Relaxed structures: Cu4Al with Zn on 1 of 4 Al sites

The cell and atoms relaxed within their starting symmetry. The learned potential PET-MAD chose the sites of any additives.

The crystal (Al3Cu16Zn), relaxed in r2SCAN:
{"group": "R3", "cell": {"a": 8.824, "c": 10.829}, "sites": [["Al", "9b", 0.1254, 0.7526, 0.3132], ["Cu", "3a", 0, 0, 0.6908], ["Cu", "9b", 0.0013, 0.424, 0.3763], ["Cu", "9b", 0.0402, 0.5782, 0.7698], ["Cu", "9b", 0.0568, 0.1913, 0.4908], ["Cu", "9b", 0.1598, 0.6675, 0.5406], ["Cu", "9b", 0.1936, 0.0589, 0.2597], ["Zn", "3a", 0, 0, 0.0582]]}
